Relaxed structures from a DFT study of the aqueous cleavage of the B-O bond of B(OH)2-OPO(OH)2 (a cluster model of borophosphosilicate glass) by HF with H3O⁺; 3 further explicit waters, its parts already together

They can include metastable forms and fragments. Learned potentials proposed many of the starting structures.

The reactants' complex (1 B, 1 F, 14 H, 10 O and 1 P atoms, charge +1, singlet), relaxed in B3LYP-D4 in a continuum of water:
27
pbc="F F F"
O -0.314 -2.857 -0.498
P -0.023 -1.341 -0.692
O 1.371 -1.364 -1.371
O -1.095 -0.614 -1.441
O 0.208 -0.675 0.717
B -0.558 -0.337 1.837
O -0.022 0.682 2.578
O -1.709 -0.936 2.205
F -1.606 1.717 -1.209
O 0.811 2.685 -1.024
O 2.272 0.902 -2.309
O 1.471 2.658 1.389
O -2.533 -3.18 0.83
H 0.977 1.941 1.856
H -1.405 0.715 -1.301
H -0.531 0.905 3.373
H -2.024 -1.716 1.693
H -0.133 2.368 -1.091
H 1.098 2.659 -0.006
H 1.722 -0.491 -1.742
H 1.383 2.026 -1.53
H -1.184 -3.072 -0.028
H 3.224 1.012 -2.142
H 2.168 0.965 -3.274
H 2.412 2.443 1.497
H -2.63 -3.979 1.375
H -3.35 -3.114 0.309

The products' complex (1 B, 1 F, 14 H, 10 O and 1 P atoms, charge +1, singlet), relaxed in B3LYP-D4 in a continuum of water:
27
pbc="F F F"
O -0.651 1.363 1.577
P -0.826 -0.074 1.939
O 0.305 -0.688 2.824
O -2.122 -0.181 2.838
O -0.963 -1.031 0.718
B 1.307 -1.338 -1.178
O 0.581 -1.198 -2.312
O 1.925 -0.249 -0.644
F 1.459 -2.55 -0.598
O 2.759 -0.62 1.885
O 0.541 1.972 -0.566
O -2.467 -0.352 -1.213
O -1.22 1.789 -2.474
H 1.247 -0.663 2.461
H -2.373 -1.079 3.119
H 0.186 -2.021 -2.637
H 2.33 -0.399 0.25
H 1.141 1.169 -0.678
H 3.292 0.097 2.269
H 3.256 -1.437 2.06
H -1.585 -0.727 -0.052
H -0.129 1.944 -1.329
H 0.023 1.777 0.31
H -3.346 -0.074 -0.911
H -2.092 0.426 -1.688
H -0.835 1.552 -3.335
H -1.744 2.591 -2.636

An intermediate (1 B, 1 F, 14 H, 10 O and 1 P atoms, charge +1, singlet), relaxed in B3LYP-D4 in a continuum of water:
27
pbc="F F F"
O 0.976 0.518 -1.584
P 1.413 1.427 -0.482
O 1.797 2.818 -1.115
O 2.708 0.944 0.257
O 0.33 1.704 0.589
B -0.718 0.944 1.302
O -1.915 0.929 0.507
O -0.266 -0.483 1.579
F -0.894 1.539 2.557
O -1.588 0.439 -1.968
O 2.24 -0.45 2.459
O -2.185 -2.102 -2.097
O 0.099 -1.95 -0.448
H 2.135 3.491 -0.497
H 2.577 0.404 1.096
H -2.654 0.472 0.936
H -0.2 -1.116 0.751
H 0.623 -0.527 2.037
H -0.571 0.472 -1.962
H -1.852 -0.528 -2.11
H 2.441 0.02 3.286
H 2.687 -1.31 2.528
H -1.82 0.649 -0.983
H -3.064 -2.313 -1.74
H -0.717 -2.159 -0.952
H 0.551 -1.272 -0.994
H -2.133 -2.562 -2.951

An intermediate (1 B, 1 F, 14 H, 10 O and 1 P atoms, charge +1, singlet), relaxed in B3LYP-D4 in a continuum of water:
27
pbc="F F F"
O 1.276 0.529 -1.183
P 1.648 1.195 0.114
O 1.094 2.656 0.21
O 3.212 1.335 0.281
O 1.247 0.411 1.376
B 0.033 -0.388 1.773
O -1.19 0.093 1.136
O 0.3 -1.773 1.397
F -0.07 -0.253 3.177
O -1.334 0.022 -1.337
O -1.27 2.873 1.306
O -1.181 -2.485 -2.221
O 1.114 -2.089 -0.946
H 0.171 2.771 0.608
H 3.684 1.679 -0.498
H -1.362 1.039 1.336
H 0.771 -2.032 0.054
H -0.434 -2.364 1.627
H -0.387 0.305 -1.501
H -1.404 -0.913 -1.692
H -1.256 3.338 2.158
H -1.945 3.325 0.773
H -1.353 -0.016 -0.262
H -1.772 -3.159 -1.843
H 0.314 -2.353 -1.49
H 1.293 -1.121 -1.171
H -1.2 -2.625 -3.182
